Relaxed point defects in KCuTe (P63/mmc)

Each is one defect in a periodic cell, named by the atoms that it adds and removes. Nearby atoms may have rearranged, and its site needn't be the most stable one. Unless it was free, the lattice is the bulk crystal's, which may come from another functional.

One Te vacancy (Cu18K18Te17, charge +2), relaxed in r2SCAN+rVV10:
53
Lattice="0 0 9.8866 13.2715 0 0 6.6358 11.4935 0" pbc="T T T"
Te 6.707 1.214 2.472
Te 11.002 1.204 2.465
Cu 8.859 2.583 2.469
Cu 4.932 2.848 2.47
Cu 12.76 2.854 2.475
Te 8.857 5.119 2.468
Te 4.409 5.201 2.469
Te 13.309 5.201 2.468
Cu 6.665 6.393 2.47
Cu 11.053 6.385 2.47
Cu 15.493 6.428 2.468
Te 6.536 8.936 2.465
Te 11.171 8.93 2.469
Te 15.484 8.93 2.466
Cu 8.853 9.615 2.476
Cu 13.334 10.198 2.468
Cu 17.636 10.191 2.468
K 6.686 3.86 5.017
K 11.016 3.859 5.02
K 15.488 3.868 4.968
K 8.852 7.611 5.021
K 13.297 7.672 5.01
K 17.68 7.673 5.01
K 11.093 11.473 4.966
K 15.486 11.47 5.01
K 19.879 11.476 4.965
Cu 2.214 1.275 7.417
Cu 6.634 1.276 7.414
Cu 11.065 1.275 7.414
Te 4.421 2.549 7.412
Te 8.849 2.542 7.41
Te 13.277 2.548 7.412
Cu 4.426 5.105 7.414
Cu 8.85 5.105 7.416
Cu 13.275 5.105 7.415
Te 6.633 6.385 7.411
Te 11.067 6.386 7.407
Te 15.486 6.378 7.412
Cu 6.637 8.94 7.414
Cu 11.061 8.941 7.415
Cu 15.484 8.937 7.414
Te 8.848 10.217 7.412
Te 13.27 10.216 7.411
Te 17.697 10.215 7.413
K 6.687 3.86 9.808
K 11.017 3.86 9.805
K 8.853 7.611 9.805
K 13.294 7.672 9.812
K 17.68 7.671 9.812
K 15.485 11.472 9.813
K 15.49 3.868 9.856
K 11.095 11.475 9.859
K 19.88 11.475 9.858

One Te vacancy (Cu18K18Te17, charge -2), loosely relaxed in r2SCAN+rVV10:
53
Lattice="0 0 9.8866 13.2715 0 0 6.6358 11.4935 0" pbc="T T T"
K 0.155 0.056 0.023
K 8.879 7.74 0.048
K 13.277 7.771 0.014
K 8.903 0.099 0.078
K 6.515 3.826 0.072
K 11.155 3.844 0.085
K 15.501 3.884 0.054
K 17.691 7.659 0.063
Cu 2.753 1.293 1.757
Te 13.281 5.248 2.441
Te 6.691 8.996 2.447
Te 6.723 1.358 2.455
Cu 8.983 2.568 2.474
Te 4.392 5.172 2.521
Te 8.888 5.18 2.456
Cu 6.617 6.427 2.465
Cu 11.08 6.549 2.468
Cu 15.494 6.509 2.471
Te 10.97 9.143 2.485
Te 15.505 9.057 2.476
Cu 13.274 10.311 2.488
Cu 17.747 10.285 2.468
Te 11.315 1.329 2.574
Cu 8.727 10.669 2.674
Cu 0.718 1.149 2.897
K 2.152 3.604 4.677
K 4.294 0.225 4.779
K 8.926 0.091 4.898
K 6.644 3.879 4.853
K 11.165 3.876 4.892
K 8.853 7.75 4.913
K 13.279 7.725 4.881
K 17.705 7.716 4.927
K 19.776 11.284 5.265
Cu 6.661 1.347 7.32
Te 4.437 2.608 7.29
Cu 4.424 5.146 7.337
Cu 11.116 8.959 7.341
Te 13.316 10.266 7.276
Te 8.875 2.603 7.425
Te 13.296 2.561 7.423
Cu 8.864 5.147 7.413
Cu 13.276 5.108 7.409
Te 6.648 6.395 7.422
Te 11.08 6.407 7.42
Te 15.476 6.389 7.377
Cu 15.485 8.939 7.409
Te 8.9 10.202 7.447
Cu 2.256 1.283 7.534
Cu 11.072 1.304 7.513
Cu 6.656 8.937 7.508
Te 17.679 10.215 7.596
K 11.305 11.488 9.742

One Te vacancy (Cu18K18Te17, charge +1, atomic moments summing to 0.3 μB), relaxed in r2SCAN+rVV10:
53
Lattice="0 0 9.8866 13.2715 0 0 6.6358 11.4935 0" pbc="T T T"
K 0.033 0.014 0.024
K 4.398 0.015 0.02
K 2.216 3.802 0.014
Te 6.681 1.225 2.468
Te 11.024 1.229 2.469
Cu 8.852 2.565 2.47
Cu 4.754 2.735 2.471
Cu 12.965 2.727 2.467
Te 8.851 5.111 2.468
Te 4.406 5.159 2.469
Te 13.294 5.158 2.468
Cu 6.641 6.379 2.47
Cu 11.059 6.379 2.473
Cu 15.484 6.41 2.47
Te 6.598 8.93 2.47
Te 11.101 8.929 2.468
Te 15.487 8.939 2.466
Cu 8.85 9.931 2.471
Cu 13.287 10.188 2.469
Cu 17.684 10.193 2.471
K 0.035 0.016 4.914
K 4.4 0.012 4.917
K 2.216 3.802 4.924
K 6.668 3.847 4.985
K 11.04 3.845 4.982
K 8.852 7.646 4.973
K 13.288 7.67 4.986
K 17.687 7.674 4.986
K 15.489 11.476 4.985
Cu 2.214 1.275 7.415
Cu 6.635 1.277 7.416
Cu 11.067 1.276 7.414
Te 8.851 2.548 7.411
Te 4.423 2.551 7.413
Te 13.276 2.551 7.412
Cu 4.427 5.106 7.415
Cu 8.851 5.107 7.415
Cu 13.275 5.106 7.416
Te 6.637 6.385 7.411
Te 11.062 6.385 7.411
Te 15.487 6.371 7.411
Cu 6.639 8.941 7.415
Cu 11.061 8.941 7.415
Cu 15.486 8.937 7.415
Te 8.849 10.216 7.412
Te 13.266 10.22 7.409
Te 17.705 10.219 7.413
K 6.669 3.848 9.839
K 11.04 3.845 9.841
K 13.287 7.671 9.836
K 17.687 7.672 9.838
K 15.488 11.476 9.839
K 8.852 7.645 9.851

One Te vacancy (Cu18K18Te17, charge -1, atomic moments summing to 0.5 μB), loosely relaxed in r2SCAN+rVV10:
53
Lattice="0 0 9.8866 13.2715 0 0 6.6358 11.4935 0" pbc="T T T"
K 8.903 0.076 0.048
K 8.881 7.714 0.027
K 17.688 7.667 0.044
K 13.284 7.759 0.018
K 6.572 3.841 0.068
K 11.155 3.857 0.066
K 15.489 3.868 0.061
Cu 2.809 1.363 2.077
Te 11.278 1.295 2.524
Te 6.715 1.361 2.462
Cu 8.965 2.58 2.472
Te 4.403 5.157 2.497
Te 8.91 5.176 2.465
Te 13.281 5.235 2.454
Cu 6.633 6.407 2.471
Cu 15.501 6.482 2.473
Cu 11.093 6.559 2.472
Te 6.691 9 2.457
Te 15.496 9.028 2.47
Te 10.965 9.166 2.471
Cu 17.725 10.246 2.473
Cu 13.288 10.311 2.467
Cu 8.715 10.648 2.588
Cu 13.857 1.186 2.687
K 2.16 3.711 4.751
K 8.907 0.068 4.91
K 4.409 0.154 4.865
K 6.634 3.874 4.87
K 11.157 3.877 4.891
K 8.871 7.721 4.93
K 13.28 7.742 4.899
K 17.701 7.696 4.925
K 6.557 11.334 5.197
Te 4.432 2.605 7.344
Te 13.315 10.268 7.35
Cu 2.244 1.289 7.415
Cu 6.66 1.34 7.373
Cu 11.073 1.301 7.429
Te 8.876 2.602 7.422
Te 13.299 2.567 7.411
Cu 4.427 5.148 7.408
Cu 8.866 5.149 7.411
Cu 13.279 5.117 7.425
Te 6.65 6.402 7.423
Te 11.084 6.411 7.42
Te 15.479 6.388 7.385
Cu 15.486 8.939 7.413
Cu 11.124 8.961 7.398
Te 8.908 10.217 7.434
Cu 6.667 8.944 7.495
Te 17.689 10.215 7.516
K 0.091 0.007 9.813
K 4.598 0.052 9.79

One K vacancy (Cu18K17Te18, charge -1), relaxed in r2SCAN+rVV10:
53
Lattice="0 0 9.8866 13.2715 0 0 6.6358 11.4935 0" pbc="T T T"
Te 6.634 1.281 2.45
Te 4.418 5.115 2.445
Te 8.847 5.114 2.444
Te 2.206 1.28 2.487
Te 11.064 1.277 2.487
Cu 13.27 2.546 2.466
Cu 4.412 2.554 2.46
Cu 8.856 2.552 2.458
Te 13.269 5.113 2.457
Cu 6.63 6.397 2.46
Cu 11.057 6.39 2.478
Cu 15.479 6.391 2.478
Te 6.634 8.947 2.484
Te 11.055 8.946 2.46
Te 15.484 8.948 2.462
Cu 8.831 10.226 2.471
Cu 13.268 10.219 2.479
Cu 17.707 10.224 2.472
K 4.405 0.002 4.937
K 8.858 0.003 4.938
K 13.267 -0.001 4.939
K 6.631 3.833 4.929
K 11.061 3.823 4.936
K 15.473 3.823 4.936
K 4.429 7.674 4.938
K 8.835 7.674 4.937
K 13.267 7.667 4.945
Cu 2.194 1.269 7.412
Cu 6.632 1.279 7.404
Cu 11.068 1.271 7.417
Te 13.266 2.549 7.387
Te 4.416 2.55 7.408
Te 8.844 2.552 7.41
Cu 4.424 5.106 7.405
Cu 8.845 5.107 7.405
Cu 13.268 5.096 7.417
Te 6.634 6.384 7.414
Te 11.054 6.382 7.425
Te 15.482 6.38 7.422
Cu 11.046 8.943 7.418
Cu 15.49 8.944 7.421
Cu 6.634 8.951 7.422
Te 8.84 10.216 7.387
Te 13.267 10.217 7.423
Te 17.696 10.217 7.388
K 4.345 0.002 9.88
K 8.918 0.001 9.88
K 6.631 3.831 9.873
K 11.093 3.769 9.879
K 15.443 3.769 9.879
K 8.809 7.726 9.88
K 13.268 7.666 9.885
K 17.727 7.726 9.879

One interstitial Te atom (Cu18K18Te19, charge -2), loosely relaxed in r2SCAN+rVV10:
55
Lattice="0 0 9.8866 13.2715 0 0 6.6358 11.4935 0" pbc="T T T"
Te 2.213 1.24 0.665
Te 6.571 1.274 2.427
Te 11.129 1.278 2.427
Cu 4.005 2.244 2.377
Cu 13.691 2.264 2.379
Cu 8.848 2.505 2.413
Te 4.397 5.038 2.418
Te 13.302 5.041 2.421
Te 8.849 5.1 2.417
Cu 6.6 6.39 2.416
Cu 11.094 6.389 2.415
Te 15.487 8.937 2.437
Te 6.686 8.981 2.429
Te 11.018 8.98 2.43
Cu 8.845 10.656 2.392
Cu 15.486 6.383 2.453
Cu 13.27 10.202 2.465
Cu 17.7 10.206 2.472
Te 2.202 1.249 4.028
K 11.134 3.772 4.849
K 8.847 0.027 4.865
K 6.555 3.768 4.851
K 4.457 7.621 4.862
K 13.238 7.622 4.859
K 8.847 7.714 4.857
K 15.488 4.147 5.028
K 11.34 11.31 5.038
K 19.614 11.302 5.041
Te 13.257 2.541 7.339
Te 8.847 10.169 7.347
Cu 6.64 1.273 7.386
Cu 11.058 1.272 7.39
Te 4.439 2.541 7.358
Te 8.848 2.534 7.373
Cu 4.451 5.078 7.384
Cu 8.849 5.079 7.378
Cu 13.245 5.077 7.38
Te 6.644 6.354 7.368
Te 11.05 6.356 7.366
Te 15.482 6.416 7.368
Cu 6.656 8.899 7.38
Cu 11.039 8.899 7.366
Cu 15.481 8.904 7.359
Te 13.326 10.154 7.351
Te 17.635 10.151 7.358
Cu 2.211 1.262 7.934
K 15.485 4.202 9.744
K 11.411 11.265 9.738
K 19.555 11.266 9.744
K 8.847 0.01 9.878
K 6.568 3.774 9.876
K 11.135 3.771 9.873
K 4.45 7.632 9.879
K 13.246 7.633 9.878
K 8.851 7.718 9.869

One interstitial Te atom (Cu18K18Te19, charge -1, atomic moments summing to 0.6 μB), loosely relaxed in r2SCAN+rVV10:
55
Lattice="0 0 9.8866 13.2715 0 0 6.6358 11.4935 0" pbc="T T T"
Te 2.216 1.244 0.739
Te 6.586 1.272 2.431
Te 11.114 1.275 2.43
Cu 4.091 2.305 2.376
Cu 13.6 2.307 2.379
Cu 8.848 2.515 2.422
Te 4.398 5.032 2.428
Te 13.3 5.032 2.424
Te 8.849 5.095 2.427
Cu 6.609 6.375 2.42
Cu 11.085 6.374 2.425
Te 15.485 8.933 2.434
Te 6.673 8.965 2.426
Te 11.027 8.964 2.426
Cu 8.845 10.551 2.375
Cu 15.484 6.38 2.469
Cu 13.272 10.201 2.467
Cu 17.696 10.204 2.47
Te 2.208 1.242 3.879
K 8.848 0.021 4.868
K 6.576 3.778 4.864
K 11.122 3.777 4.866
K 4.459 7.625 4.861
K 13.238 7.625 4.859
K 8.847 7.71 4.866
K 15.482 4.127 5.036
K 11.331 11.314 5.04
K 19.63 11.317 5.045
Cu 15.483 8.907 7.344
Te 13.329 10.154 7.345
Cu 6.644 1.262 7.395
Cu 11.051 1.266 7.408
Te 4.434 2.539 7.36
Te 8.845 2.534 7.367
Te 13.259 2.542 7.376
Cu 4.446 5.088 7.387
Cu 8.847 5.08 7.365
Cu 13.251 5.09 7.391
Te 6.644 6.361 7.364
Te 11.048 6.36 7.358
Te 15.483 6.42 7.35
Cu 6.647 8.907 7.387
Cu 11.05 8.904 7.381
Te 8.849 10.185 7.376
Te 17.634 10.155 7.352
Cu 2.215 1.266 7.858
K 11.43 11.258 9.749
K 15.488 4.231 9.754
K 19.54 11.26 9.754
K 8.847 0.005 9.874
K 6.59 3.787 9.867
K 11.101 3.793 9.867
K 4.445 7.633 9.874
K 13.25 7.634 9.873
K 8.85 7.688 9.865

One interstitial K atom (Cu18K19Te18, charge +1), loosely relaxed in r2SCAN+rVV10:
55
Lattice="0 0 9.8866 13.2715 0 0 6.6358 11.4935 0" pbc="T T T"
K 8.848 0.022 0.023
K 12.843 0.247 0.012
K 4.854 0.25 0.01
K 15.483 3.849 0.012
K 6.629 3.859 0.027
K 11.066 3.858 0.027
K 8.842 7.272 0.003
K 13.275 7.685 0.003
K 17.692 7.684 0.002
K 8.849 10.301 0.174
Te 2.215 1.297 2.513
Cu 4.434 2.588 2.523
Cu 13.265 2.588 2.523
Te 4.427 5.136 2.476
Te 8.849 5.11 2.543
Te 13.27 5.137 2.478
Cu 6.631 6.409 2.486
Cu 11.064 6.408 2.483
Cu 15.484 6.399 2.477
Te 6.642 8.979 2.477
Te 11.057 8.979 2.476
Te 15.485 8.958 2.466
Cu 13.289 10.248 2.501
Cu 17.679 10.248 2.503
Te 6.674 1.327 2.573
Te 11.027 1.327 2.574
Cu 8.85 2.591 2.556
Cu 8.848 10.23 2.98
K 4.555 0.096 4.93
K 13.142 0.095 4.931
K 8.851 7.523 4.928
K 13.286 7.675 4.942
K 17.68 7.675 4.941
K 6.621 3.876 4.982
K 11.074 3.876 4.984
K 15.484 3.877 4.951
K 15.484 11.49 4.98
Te 8.846 10.224 6.898
Cu 2.211 1.269 7.31
Cu 6.648 8.969 7.322
Cu 11.047 8.969 7.323
Cu 6.645 1.307 7.396
Cu 11.047 1.306 7.401
Te 4.412 2.573 7.424
Te 8.845 2.572 7.448
Te 13.279 2.571 7.428
Cu 4.42 5.127 7.413
Cu 8.847 5.115 7.435
Cu 13.276 5.126 7.412
Te 6.626 6.406 7.423
Te 11.066 6.406 7.433
Te 15.483 6.396 7.433
Cu 15.483 8.943 7.409
Te 13.276 10.227 7.405
Te 17.688 10.225 7.405

Te in place of one K atom (Cu18K17Te19, charge -1), loosely relaxed in r2SCAN+rVV10:
54
Lattice="0 0 9.8866 13.2715 0 0 6.6358 11.4935 0" pbc="T T T"
K 6.636 3.785 0.003
K 11.037 3.87 0.009
K 15.496 3.86 0.005
K 13.276 7.634 0.01
K 10.933 11.451 0.024
K 15.635 11.459 0.026
Cu 13.271 2.401 2.076
Te 4.444 5.104 2.434
Te 8.831 5.107 2.435
Te 6.639 8.94 2.447
Te 6.64 1.245 2.488
Cu 4.434 2.541 2.468
Cu 8.84 2.542 2.466
Te 13.275 5.038 2.494
Cu 6.635 6.398 2.474
Cu 11.073 6.355 2.476
Cu 15.474 6.355 2.475
Te 11.064 8.911 2.478
Te 15.491 8.913 2.47
Cu 8.851 10.206 2.459
Cu 13.274 10.19 2.484
Cu 17.7 10.214 2.456
Te 2.266 1.248 2.638
Te 11.013 1.256 2.667
K 2.341 3.848 4.873
K 10.927 3.865 4.874
K 4.449 7.639 4.926
K 8.826 7.641 4.932
K 13.278 7.661 4.944
K 6.646 11.404 4.904
K 6.634 3.759 4.968
K 11.057 11.463 5.005
K 15.487 11.464 5.002
Te 13.259 2.645 6.885
Cu 13.273 5.154 7.315
Te 8.833 10.148 7.344
Te 17.711 10.158 7.322
Cu 4.42 5.032 7.43
Cu 8.854 5.038 7.425
Te 6.635 6.308 7.411
Te 11.045 6.372 7.411
Te 15.503 6.371 7.412
Cu 6.635 8.872 7.408
Cu 11.053 8.932 7.424
Cu 15.498 8.932 7.424
Cu 6.632 1.275 7.513
Te 4.347 2.475 7.484
Te 8.906 2.484 7.482
Te 13.274 10.198 7.478
Cu 1.988 1.222 7.703
Cu 11.25 1.237 7.707
Te 13.254 1.282 9.564
K 4.477 7.72 9.87
K 8.806 7.715 9.875

Te in place of one K atom (Cu18K17Te19, charge -3), loosely relaxed in r2SCAN+rVV10:
54
Lattice="0 0 9.8866 13.2715 0 0 6.6358 11.4935 0" pbc="T T T"
K 4.1 0.008 0.016
K 9.177 0.007 0.013
Cu 13.275 2.282 2.069
Te 8.835 5.109 2.346
Te 6.637 1.237 2.409
Te 13.273 5.033 2.388
Te 4.449 5.117 2.352
Cu 11.083 6.357 2.375
Cu 15.463 6.352 2.375
Cu 13.271 10.182 2.43
Cu 8.818 2.548 2.485
Cu 4.46 2.554 2.486
Cu 6.643 6.402 2.471
Te 11.051 8.921 2.457
Te 15.489 8.915 2.46
Te 6.636 8.937 2.555
Cu 17.694 10.239 2.568
Cu 8.839 10.252 2.566
Te 2.324 1.294 2.842
Te 10.956 1.286 2.836
K 13.275 0.015 4.939
K 2.361 3.958 4.856
K 10.906 3.951 4.856
K 4.425 7.596 4.917
K 8.847 7.598 4.917
K 13.269 7.619 4.931
K 6.635 3.744 4.963
K 11.118 11.477 5.028
K 15.427 11.481 5.028
Te 13.27 2.829 6.701
Te 8.83 10.149 7.209
Te 17.713 10.155 7.204
Cu 13.268 5.234 7.31
Cu 6.637 8.863 7.321
Te 6.635 6.301 7.415
Cu 11.047 8.959 7.404
Cu 15.5 8.959 7.408
Cu 6.633 1.319 7.51
Te 4.324 2.468 7.478
Te 8.934 2.472 7.475
Cu 4.416 5.02 7.484
Cu 8.855 5.02 7.485
Te 11.02 6.41 7.468
Te 15.517 6.409 7.469
Te 13.272 10.221 7.511
Cu 1.712 1.184 7.817
Cu 11.573 1.182 7.815
Te 13.279 0.8 9.802
K 11.199 3.7 9.821
K 15.344 3.705 9.819
K 6.637 3.759 9.863
K 13.269 7.653 9.876
K 4.517 7.807 9.862
K 8.755 7.806 9.862

Te in place of one K atom (Cu18K17Te19, charge -2, atomic moments summing to 0.7 μB), relaxed in r2SCAN+rVV10:
54
Lattice="0 0 9.8866 13.2715 0 0 6.6358 11.4935 0" pbc="T T T"
K 10.84 11.474 0.028
K 15.718 11.479 0.027
Cu 13.271 2.363 2.083
Te 6.639 1.244 2.445
Te 13.274 5.042 2.423
Te 4.447 5.111 2.385
Te 8.83 5.11 2.381
Cu 11.078 6.351 2.396
Cu 15.467 6.353 2.397
Cu 4.443 2.547 2.465
Cu 8.832 2.546 2.462
Cu 6.637 6.407 2.468
Te 6.641 8.95 2.497
Te 11.063 8.909 2.469
Te 15.491 8.912 2.466
Cu 13.274 10.187 2.477
Cu 8.858 10.23 2.555
Cu 17.696 10.234 2.553
Te 2.291 1.273 2.751
Te 10.986 1.277 2.768
K 2.35 3.909 4.85
K 10.916 3.914 4.854
K 4.435 7.62 4.92
K 8.839 7.62 4.923
K 13.273 7.632 4.935
K 6.641 11.46 4.928
K 6.634 3.746 4.956
K 11.084 11.472 5.018
K 15.46 11.473 5.018
Te 13.268 2.725 6.775
Cu 13.267 5.169 7.325
Te 8.832 10.158 7.287
Te 17.708 10.155 7.276
Cu 4.417 5.025 7.437
Cu 8.853 5.025 7.437
Te 6.634 6.305 7.401
Te 11.033 6.384 7.437
Te 15.504 6.382 7.437
Cu 6.636 8.87 7.352
Cu 11.047 8.94 7.415
Cu 15.495 8.938 7.416
Cu 6.636 1.288 7.508
Te 4.336 2.468 7.478
Te 8.927 2.472 7.476
Te 13.271 10.205 7.491
Cu 1.87 1.235 7.794
Cu 11.402 1.229 7.78
Te 13.263 1.025 9.708
K 6.635 3.773 9.868
K 11.124 3.779 9.858
K 15.416 3.78 9.858
K 13.273 7.646 9.881
K 4.492 7.76 9.866
K 8.782 7.756 9.866

K in place of one Te atom (Cu18K19Te17, charge +1), loosely relaxed in r2SCAN+rVV10:
54
Lattice="0 0 9.8866 13.2715 0 0 6.6358 11.4935 0" pbc="T T T"
K 2.257 1.37 1.864
Te 15.488 8.94 2.442
Te 6.696 1.212 2.456
Te 11.004 1.229 2.469
Cu 8.845 2.562 2.466
Cu 4.814 2.766 2.497
Te 8.85 5.104 2.479
Te 13.278 5.149 2.47
Te 4.399 5.171 2.463
Cu 6.637 6.359 2.467
Cu 11.058 6.366 2.467
Cu 15.465 6.41 2.469
Te 6.601 8.9 2.465
Te 11.089 8.905 2.458
Cu 8.843 9.931 2.522
Cu 13.275 10.17 2.463
Cu 17.694 10.185 2.463
Cu 12.95 2.719 2.58
K 4.431 7.668 4.949
K 13.266 7.663 4.947
K 6.657 3.838 4.994
K 11.042 3.837 4.99
K 15.486 3.84 4.985
K 8.849 7.66 4.969
K 6.637 11.485 4.957
K 11.072 11.477 4.963
K 15.488 11.492 4.951
Te 15.484 6.398 7.343
Te 13.286 10.205 7.349
Cu 6.638 1.274 7.424
Cu 11.061 1.276 7.425
Te 8.849 2.547 7.421
Cu 4.427 5.108 7.426
Cu 8.849 5.108 7.409
Cu 13.269 5.109 7.429
Te 6.634 6.385 7.411
Te 11.061 6.385 7.412
Cu 6.639 8.938 7.424
Cu 11.06 8.938 7.424
Cu 15.49 8.939 7.357
Te 17.688 10.208 7.353
Cu 2.212 1.276 7.519
Te 4.419 2.547 7.487
Te 13.277 2.549 7.475
Te 8.849 10.219 7.466
K 15.478 4.065 9.784
K 13.286 7.672 9.83
K 17.682 7.677 9.83
K 11.247 11.37 9.8
K 19.729 11.379 9.811
K 15.488 11.469 9.831
K 11.043 3.838 9.879
K 6.674 3.851 9.858
K 8.847 7.643 9.875

K in place of one Te atom (Cu18K19Te17, charge +3), loosely relaxed in r2SCAN+rVV10:
54
Lattice="0 0 9.8866 13.2715 0 0 6.6358 11.4935 0" pbc="T T T"
K 2.236 1.309 2.132
Te 15.482 8.919 2.446
Te 6.706 1.188 2.461
Te 11 1.186 2.454
Cu 8.858 2.582 2.464
Cu 5.011 2.882 2.468
Cu 12.712 2.868 2.466
Te 8.854 5.117 2.477
Te 4.397 5.202 2.458
Te 13.312 5.194 2.463
Cu 6.668 6.397 2.467
Cu 11.045 6.391 2.468
Cu 15.487 6.425 2.462
Te 6.527 8.947 2.455
Te 11.17 8.944 2.465
Cu 8.849 9.579 2.473
Cu 13.341 10.18 2.463
Cu 17.622 10.179 2.464
K 6.688 3.861 5.036
K 11.015 3.856 5.031
K 15.486 3.944 5.042
K 8.848 7.616 5.031
K 13.279 7.663 4.992
K 17.691 7.666 4.991
K 11.161 11.434 5.038
K 19.81 11.437 5.029
K 15.485 11.479 4.994
Cu 6.64 1.271 7.416
Cu 11.057 1.272 7.418
Te 8.847 2.54 7.408
Cu 4.424 5.107 7.417
Cu 8.849 5.107 7.416
Cu 13.272 5.108 7.421
Te 6.627 6.386 7.406
Te 11.068 6.386 7.402
Te 15.483 6.405 7.36
Cu 6.633 8.937 7.418
Cu 11.064 8.937 7.417
Cu 15.487 8.933 7.38
Te 8.847 10.222 7.446
Te 13.296 10.197 7.366
Te 17.674 10.2 7.369
Cu 2.212 1.274 7.532
Te 4.416 2.544 7.461
Te 13.279 2.545 7.455
K 15.486 4.065 9.747
K 11.261 11.375 9.75
K 6.706 3.872 9.793
K 10.999 3.87 9.795
K 8.851 7.596 9.795
K 13.295 7.672 9.796
K 17.671 7.67 9.793
K 19.719 11.383 9.754
K 15.483 11.458 9.793

K in place of one Te atom (Cu18K19Te17, charge -1), relaxed in r2SCAN+rVV10:
54
Lattice="0 0 9.8866 13.2715 0 0 6.6358 11.4935 0" pbc="T T T"
K 11.056 3.806 0.023
K 8.816 7.657 0.016
K 19.791 11.434 0.028
K 6.646 3.846 0.058
K 3.033 1.669 1.542
Te 6.57 1.261 2.317
Cu 8.762 2.54 2.375
Cu 13.285 2.502 2.368
Te 4.374 5.066 2.374
Cu 6.556 6.344 2.38
Te 15.465 8.933 2.443
Cu 13.262 10.222 2.376
Te 11.003 1.286 2.484
Te 8.828 5.12 2.474
Te 13.249 5.087 2.491
Cu 11.059 6.389 2.474
Cu 15.474 6.38 2.467
Te 6.598 8.916 2.491
Te 11.022 8.96 2.454
Cu 8.795 10.18 2.478
Cu 17.673 10.224 2.471
Cu 4.643 2.678 3.602
K 0.103 0.088 4.846
K 8.79 0.047 4.854
K 11.05 3.795 4.918
K 4.429 7.597 4.886
K 8.809 7.666 4.929
K 13.254 7.653 4.872
K 15.418 3.758 4.992
K 6.742 3.894 5.044
K 10.999 11.458 5.008
Cu 13.259 5.104 7.329
Te 15.48 6.391 7.288
Cu 11.058 8.932 7.325
Cu 15.501 8.929 7.32
Te 13.302 10.189 7.268
Te 17.698 10.212 7.315
Cu 6.606 1.276 7.425
Cu 11.047 1.27 7.4
Te 8.838 2.542 7.436
Cu 8.844 5.108 7.422
Te 6.614 6.372 7.438
Te 11.052 6.377 7.391
Cu 6.624 8.928 7.399
Te 13.246 2.542 7.461
Cu 4.404 5.061 7.485
Te 8.826 10.198 7.462
Cu 2.178 1.258 7.608
Te 4.373 2.513 7.79
K 11.305 11.176 9.725
K 15.307 4.15 9.787
K 15.509 11.461 9.849
K 13.28 7.655 9.858
K 17.664 7.695 9.856

K in place of one Te atom (Cu18K19Te17, charge -3), loosely relaxed in r2SCAN+rVV10:
54
Lattice="0 0 9.8866 13.2715 0 0 6.6358 11.4935 0" pbc="T T T"
K 11.134 3.777 0.018
K 8.805 7.657 0.047
K 6.649 3.845 0.072
K 19.839 11.412 0.058
K 3.103 1.754 1.674
Cu 13.349 2.466 1.943
Te 6.586 1.239 2.319
Te 4.344 5.066 2.296
Cu 8.804 2.489 2.383
Te 8.838 5.097 2.446
Cu 6.545 6.336 2.371
Cu 15.457 6.387 2.389
Te 11.026 8.911 2.357
Te 15.477 8.942 2.445
Cu 13.261 10.196 2.374
Te 11.032 1.261 2.483
Cu 11.086 6.365 2.465
Te 6.627 8.895 2.478
Cu 17.697 10.199 2.473
Te 13.261 5.058 2.6
Cu 8.844 10.412 2.784
Cu 4.774 2.743 3.715
K 0.082 0.099 4.824
K 4.422 7.578 4.832
K 13.209 7.697 4.842
K 8.764 0.044 4.852
K 11.018 3.798 4.869
K 8.839 7.748 4.883
K 2.157 3.722 4.96
K 6.88 3.949 5.049
K 10.99 11.49 5.028
Te 15.452 6.387 7.239
Cu 11.028 1.263 7.324
Te 13.203 2.541 7.312
Cu 13.22 5.095 7.287
Cu 11.022 8.912 7.335
Cu 15.485 8.93 7.298
Te 13.273 10.184 7.308
Te 17.681 10.203 7.314
Cu 4.381 5.042 7.415
Te 6.596 6.372 7.406
Te 11.014 6.362 7.403
Cu 6.615 8.926 7.405
Cu 6.562 1.274 7.516
Te 8.819 2.527 7.462
Cu 8.82 5.095 7.519
Te 8.809 10.195 7.484
Cu 2.12 1.275 7.784
Te 4.344 2.512 7.89
K 15.256 4.143 9.764
K 17.67 7.69 9.848
K 11.207 11.178 9.784
K 13.293 7.603 9.882
K 15.523 11.454 9.863

K in place of one Te atom (Cu18K19Te17, charge +2, atomic moments summing to 0.5 μB), relaxed in r2SCAN+rVV10:
54
Lattice="0 0 9.8866 13.2715 0 0 6.6358 11.4935 0" pbc="T T T"
K 2.247 1.367 2.13
Te 15.484 8.933 2.446
Te 6.707 1.194 2.451
Te 10.994 1.2 2.452
Cu 8.85 2.574 2.464
Cu 4.932 2.829 2.471
Cu 12.804 2.805 2.47
Te 8.849 5.111 2.475
Te 4.392 5.183 2.461
Te 13.299 5.176 2.461
Cu 6.644 6.369 2.465
Cu 11.054 6.369 2.468
Cu 15.476 6.423 2.465
Te 6.57 8.911 2.456
Te 11.124 8.91 2.454
Cu 8.847 9.776 2.472
Cu 13.296 10.166 2.464
Cu 17.667 10.173 2.465
K 11.029 3.848 5.01
K 6.676 3.851 5.016
K 15.483 3.911 5.024
K 8.849 7.64 4.995
K 13.277 7.665 4.974
K 17.694 7.669 4.975
K 11.129 11.445 5.01
K 15.488 11.482 4.975
K 19.845 11.452 5.003
Cu 6.64 1.274 7.418
Cu 11.061 1.276 7.419
Te 8.849 2.544 7.408
Cu 4.427 5.108 7.419
Cu 8.849 5.108 7.418
Cu 13.271 5.109 7.422
Te 6.632 6.386 7.406
Te 11.064 6.386 7.406
Te 15.484 6.399 7.367
Cu 6.637 8.937 7.421
Cu 11.064 8.937 7.42
Cu 15.489 8.936 7.395
Te 8.849 10.216 7.449
Te 13.292 10.203 7.37
Te 17.683 10.206 7.372
Cu 2.214 1.27 7.5
Te 4.419 2.546 7.457
Te 13.279 2.547 7.452
K 6.69 3.861 9.814
K 11.018 3.857 9.818
K 15.482 4.038 9.763
K 8.85 7.623 9.832
K 13.289 7.671 9.81
K 17.681 7.673 9.81
K 11.228 11.384 9.779
K 19.748 11.39 9.788
K 15.487 11.464 9.808
